Relaxed surfaces of SrCu7O12 (Im-3)

Miller indices refer to the conventional cell with roughly a = 7.4 Å. A slab's termination, or an adsorbate's site, needn't be the most stable one. Unless it was free, the lattice is the bulk crystal's, which may come from another functional.

A (110) slab with OH added as an adsorbate (28 Cu, 1 H, 49 O and 4 Sr atoms), relaxed in RPBE with the first 40 atoms held:
82
Lattice="7.4511 0 0 0 10.5374 0 0 0 25.1927" pbc="T T F"
O 1.379 4.11 6.484
O 6.072 4.11 6.484
O 2.346 9.379 6.484
O 5.105 9.379 6.484
O 3.726 2.717 6.64
O 0 7.986 6.64
Cu 0 5.096 7.284
Sr 3.726 5.133 7.268
Sr 0 10.402 7.268
Cu 3.726 10.364 7.284
Cu 1.92 2.591 7.416
Cu 5.531 2.591 7.416
Cu 1.805 7.859 7.416
Cu 5.646 7.859 7.416
O 0 2.393 8.048
O 3.726 7.662 8.048
O 2.31 0.849 8.065
O 5.141 0.849 8.065
O 1.416 6.118 8.065
O 6.035 6.118 8.065
O 2.435 3.648 9.098
O 5.016 3.648 9.098
O 1.291 8.916 9.098
O 6.16 8.916 9.098
O 0 0.745 9.942
O 3.726 6.013 9.942
Cu 1.863 0 10
Cu 5.588 0 10
Cu 0 2.634 10
Cu 3.726 2.634 10
Cu 1.863 5.269 10
Cu 5.588 5.269 10
Cu 0 7.903 10
Cu 3.726 7.903 10
O 0 4.524 10.058
O 3.726 9.793 10.058
O 2.43 1.661 10.974
O 5.021 1.661 10.974
O 1.295 6.929 10.974
O 6.156 6.929 10.974
O 2.326 4.362 11.815
O 5.13 4.383 11.807
O 1.389 9.651 11.824
O 6.052 9.661 11.805
O 0.011 2.771 11.907
O 3.714 8.04 11.899
Cu 7.45 0.101 12.629
Cu 5.587 2.681 12.616
Cu 3.72 5.354 12.607
Cu 5.587 7.952 12.608
Sr 3.712 0.041 12.714
Cu 1.87 2.672 12.671
Sr 0.001 5.307 12.723
Cu 1.846 7.943 12.677
O 3.732 2.586 13.432
O 7.441 7.859 13.438
O 6.094 1.06 13.493
O 2.344 6.255 13.516
O 5.057 6.329 13.48
O 1.341 1.029 13.58
O 6.153 3.742 14.498
O 2.411 8.903 14.5
O 5.011 9.023 14.503
O 1.378 3.648 14.625
Cu 3.922 2.572 15.307
Cu 2.049 5.288 15.35
Cu 7.109 7.819 15.311
Cu 3.793 7.889 15.346
Cu 5.591 0.047 15.403
Cu 7.39 2.666 15.353
Cu 5.572 5.301 15.428
O 7.384 5.989 15.443
Cu 1.731 10.465 15.351
O 3.737 0.721 15.471
O 3.86 4.396 15.69
O 7.308 9.664 15.659
O 6.06 1.688 16.249
O 2.579 6.806 16.198
O 5.229 7.005 16.188
O 1.236 1.552 16.391
H 7.117 1.27 17.362
O 0.666 1.201 17.632

A (110) slab with OH added as an adsorbate (28 Cu, 1 H, 49 O and 4 Sr atoms), relaxed in RPBE with the first 40 atoms held:
82
Lattice="7.4511 0 0 0 10.5374 0 0 0 25.1927" pbc="T T F"
O 1.379 4.11 6.484
O 6.072 4.11 6.484
O 2.346 9.379 6.484
O 5.105 9.379 6.484
O 3.726 2.717 6.64
O 0 7.986 6.64
Cu 0 5.096 7.284
Sr 3.726 5.133 7.268
Sr 0 10.402 7.268
Cu 3.726 10.364 7.284
Cu 1.92 2.591 7.416
Cu 5.531 2.591 7.416
Cu 1.805 7.859 7.416
Cu 5.646 7.859 7.416
O 0 2.393 8.048
O 3.726 7.662 8.048
O 2.31 0.849 8.065
O 5.141 0.849 8.065
O 1.416 6.118 8.065
O 6.035 6.118 8.065
O 2.435 3.648 9.098
O 5.016 3.648 9.098
O 1.291 8.916 9.098
O 6.16 8.916 9.098
O 0 0.745 9.942
O 3.726 6.013 9.942
Cu 1.863 0 10
Cu 5.588 0 10
Cu 0 2.634 10
Cu 3.726 2.634 10
Cu 1.863 5.269 10
Cu 5.588 5.269 10
Cu 0 7.903 10
Cu 3.726 7.903 10
O 0 4.524 10.058
O 3.726 9.793 10.058
O 2.43 1.661 10.974
O 5.021 1.661 10.974
O 1.295 6.929 10.974
O 6.156 6.929 10.974
O 2.334 4.382 11.818
O 5.127 4.391 11.8
O 1.397 9.628 11.821
O 6.047 9.655 11.804
O 0.012 2.771 11.901
O 3.714 8.045 11.91
Cu 0.003 0.084 12.612
Cu 5.59 2.685 12.608
Cu 3.727 5.368 12.621
Cu 5.593 7.952 12.615
Sr 3.715 0.044 12.723
Cu 1.873 2.676 12.68
Sr 0.016 5.315 12.706
Cu 1.857 7.94 12.678
O 3.732 2.598 13.433
O 0.003 7.864 13.448
O 1.379 0.984 13.525
O 6.117 1.065 13.481
O 5.088 6.326 13.481
O 2.387 6.296 13.566
O 1.316 3.63 14.509
O 6.144 3.745 14.501
O 4.992 9.056 14.482
O 2.369 8.926 14.644
Cu 4.032 2.589 15.309
Cu 7.375 2.624 15.342
Cu 1.959 5.231 15.348
Cu 7.175 7.813 15.338
Cu 1.647 0.009 15.355
Cu 5.588 0.056 15.426
Cu 5.593 5.324 15.388
Cu 3.826 7.969 15.404
O 3.788 0.758 15.463
O 0.032 5.942 15.459
O 3.844 4.436 15.645
O 7.265 9.665 15.679
O 5.301 7.049 16.148
O 1.123 1.53 16.203
O 5.953 1.743 16.201
O 2.682 6.76 16.487
O 1.679 7.598 17.123
H 1.522 7.089 17.946

A (110) slab (28 Cu, 48 O and 4 Sr atoms, net moment 2.5 μB), relaxed in r2SCAN with the first 40 atoms held:
80
Lattice="7.2595 0 0 0 10.2664 0 0 0 24.9453" pbc="T T F"
O 6.136 1.448 6.523
O 1.491 1.642 6.537
O 4.754 6.582 6.523
O 2.139 6.775 6.537
O 3.437 4.215 7.043
O 0.193 9.348 7.043
Cu 1.8 5.102 7.317
Cu 1.829 10.236 7.317
O 3.582 0.624 7.351
Cu 3.289 2.414 7.405
Cu 0.073 2.492 7.388
Cu 5.231 5.049 7.401
O 0.047 5.757 7.351
Cu 0.341 7.548 7.405
Cu 3.557 7.625 7.388
Cu 5.658 10.182 7.401
O 5.938 3.455 8.182
O 1.247 3.57 8.248
O 4.951 8.588 8.182
O 2.383 8.703 8.248
O 1.304 0.942 9.107
O 5.913 0.886 9.099
O 4.976 6.02 9.099
O 2.326 6.075 9.107
O 3.63 2.52 9.241
O 0 7.653 9.241
Cu 0 0 9.963
Sr 3.63 0 9.963
Cu 1.815 2.567 9.963
Cu 5.445 2.567 9.963
Sr 0 5.133 9.963
Cu 3.63 5.133 9.963
Cu 1.815 7.7 9.963
Cu 5.445 7.7 9.963
O 0 2.613 10.684
O 3.63 7.746 10.684
O 2.292 4.234 10.862
O 4.967 4.234 10.862
O 1.338 9.367 10.862
O 5.922 9.367 10.862
O 2.366 1.606 11.594
O 4.901 1.612 11.591
O 1.264 6.739 11.594
O 5.988 6.745 11.591
Cu 1.815 0.016 12.537
Cu 5.443 0.02 12.54
Cu 0.008 2.544 12.547
Cu 3.628 2.622 12.452
O 0.003 4.4 12.527
Cu 1.815 5.149 12.537
Cu 5.446 5.154 12.54
Cu 3.622 7.678 12.547
Cu 0.002 7.755 12.452
O 3.627 9.533 12.527
O 0.005 0.709 12.592
O 3.625 5.842 12.592
O 2.368 3.558 13.389
O 4.886 3.554 13.4
O 1.261 8.691 13.389
O 6.003 8.687 13.4
O 5.004 0.832 14.342
O 5.886 5.965 14.342
O 2.255 0.835 14.354
O 0.002 2.37 14.427
O 1.375 5.968 14.354
O 3.627 7.504 14.427
Cu 1.867 2.528 15.02
Cu 5.381 2.537 15.005
Cu 1.763 7.661 15.02
Cu 5.509 7.671 15.005
Cu 0.001 4.958 15.127
Cu 3.629 10.091 15.127
Sr 3.627 5.03 15.211
Sr 0.003 10.163 15.211
O 3.634 2.622 15.764
O 7.255 7.755 15.764
O 1.352 4.009 15.939
O 5.911 4.012 15.934
O 2.278 9.142 15.939
O 4.978 9.145 15.934

A (110) slab with H added as an adsorbate (28 Cu, 1 H, 48 O and 4 Sr atoms, net moment 1.6 μB), relaxed in r2SCAN with the first 40 atoms held:
81
Lattice="7.2595 0 0 0 10.2664 0 0 0 24.9453" pbc="T T F"
O 1.35 4.011 6.5
O 5.912 4.015 6.502
O 2.279 9.144 6.5
O 4.977 9.149 6.502
O 3.634 2.621 6.671
O 7.256 7.754 6.671
Sr 3.628 5.031 7.243
Sr 0.002 10.164 7.243
Cu 0.001 4.96 7.313
Cu 3.629 10.094 7.313
Cu 1.861 2.527 7.418
Cu 5.385 2.535 7.428
Cu 1.769 7.66 7.418
Cu 5.504 7.669 7.428
O 0.002 2.382 8.026
O 3.628 7.515 8.026
O 2.259 0.835 8.098
O 4.999 0.831 8.109
O 1.37 5.968 8.098
O 5.89 5.964 8.109
O 2.368 3.549 9.033
O 4.891 3.54 9.022
O 1.262 8.682 9.033
O 5.999 8.673 9.022
Cu 1.815 0 9.916
Cu 5.445 0 9.916
O 0 0.721 9.87
Cu 0 2.567 9.916
Cu 3.63 2.567 9.916
Cu 1.815 5.133 9.916
Cu 5.445 5.133 9.916
O 3.63 5.854 9.87
Cu 0 7.7 9.916
Cu 3.63 7.7 9.916
O 0 4.412 9.963
O 3.63 9.545 9.963
O 2.358 1.621 10.862
O 4.902 1.621 10.862
O 1.272 6.754 10.862
O 5.987 6.754 10.862
O 4.978 4.237 11.615
O 2.28 4.254 11.609
O 1.354 9.386 11.608
O 5.914 9.359 11.608
O 7.255 2.668 11.763
O 3.637 7.798 11.765
Cu 0 0.059 12.418
Cu 1.813 2.593 12.449
Cu 3.63 5.2 12.427
Sr 3.638 0.016 12.532
Cu 5.439 2.584 12.507
Sr 7.251 5.152 12.524
Cu 1.815 7.726 12.451
Cu 5.444 7.717 12.516
O 3.629 2.522 13.238
O 7.254 7.653 13.24
O 5.92 0.913 13.333
O 1.291 0.989 13.309
O 2.324 6.122 13.309
O 4.949 6.064 13.366
O 5.956 3.474 14.25
O 1.268 3.587 14.209
O 2.38 8.732 14.191
O 4.94 8.62 14.272
Cu 5.273 5.044 15.046
Cu 5.69 10.197 15.043
O 3.565 0.648 15.112
Cu 3.275 2.434 15.058
Cu 0.081 2.509 15.055
Cu 1.802 5.121 15.126
O 0.028 5.753 15.116
Cu 0.337 7.549 15.057
Cu 3.546 7.665 15.07
Cu 1.823 10.25 15.136
O 3.455 4.247 15.411
O 0.201 9.35 15.416
O 6.147 1.461 15.916
O 1.482 1.656 15.922
O 2.128 6.808 15.911
O 4.717 6.595 16.069
H 4.128 6.251 16.758

A (110) slab (28 Cu, 48 O and 4 Sr atoms, net moment 2.4 μB), relaxed in r2SCAN with the first 40 atoms held:
80
Lattice="7.2595 0 0 0 10.2664 0 0 0 24.9453" pbc="T T F"
O 1.35 4.011 6.5
O 5.912 4.015 6.502
O 2.279 9.144 6.5
O 4.977 9.149 6.502
O 3.634 2.621 6.671
O 7.256 7.754 6.671
Sr 3.628 5.031 7.243
Sr 0.002 10.164 7.243
Cu 0.001 4.96 7.313
Cu 3.629 10.094 7.313
Cu 1.861 2.527 7.418
Cu 5.385 2.535 7.428
Cu 1.769 7.66 7.418
Cu 5.504 7.669 7.428
O 0.002 2.382 8.026
O 3.628 7.515 8.026
O 2.259 0.835 8.098
O 4.999 0.831 8.109
O 1.37 5.968 8.098
O 5.89 5.964 8.109
O 2.368 3.549 9.033
O 4.891 3.54 9.022
O 1.262 8.682 9.033
O 5.999 8.673 9.022
Cu 1.815 0 9.916
Cu 5.445 0 9.916
O 0 0.721 9.87
Cu 0 2.567 9.916
Cu 3.63 2.567 9.916
Cu 1.815 5.133 9.916
Cu 5.445 5.133 9.916
O 3.63 5.854 9.87
Cu 0 7.7 9.916
Cu 3.63 7.7 9.916
O 0 4.412 9.963
O 3.63 9.545 9.963
O 2.358 1.621 10.862
O 4.902 1.621 10.862
O 1.272 6.754 10.862
O 5.987 6.754 10.862
O 4.975 4.227 11.606
O 2.275 4.252 11.607
O 1.354 9.386 11.607
O 5.914 9.36 11.606
O 7.253 2.668 11.764
O 3.636 7.801 11.764
Cu 7.259 0.06 12.417
Cu 1.81 2.592 12.45
Cu 3.63 5.193 12.417
Cu 1.82 7.726 12.45
Sr 3.636 0.017 12.532
Cu 5.438 2.585 12.513
Sr 7.253 5.15 12.532
Cu 5.452 7.718 12.513
O 3.624 2.522 13.238
O 0.006 7.656 13.238
O 5.92 0.912 13.334
O 1.292 0.988 13.308
O 4.969 6.045 13.334
O 2.338 6.121 13.307
O 1.256 3.59 14.209
O 2.374 8.723 14.209
O 5.941 3.485 14.265
O 4.948 8.617 14.265
Cu 5.196 5.061 15.043
Cu 5.69 10.195 15.044
O 3.561 0.639 15.109
Cu 3.266 2.423 15.057
Cu 0.07 2.515 15.06
Cu 1.809 5.117 15.138
O 0.068 5.773 15.108
Cu 0.363 7.557 15.057
Cu 3.559 7.648 15.06
Cu 1.819 10.25 15.138
O 3.429 4.224 15.422
O 0.199 9.357 15.423
O 6.136 1.466 15.916
O 1.475 1.656 15.917
O 4.749 6.597 15.918
O 2.154 6.788 15.916
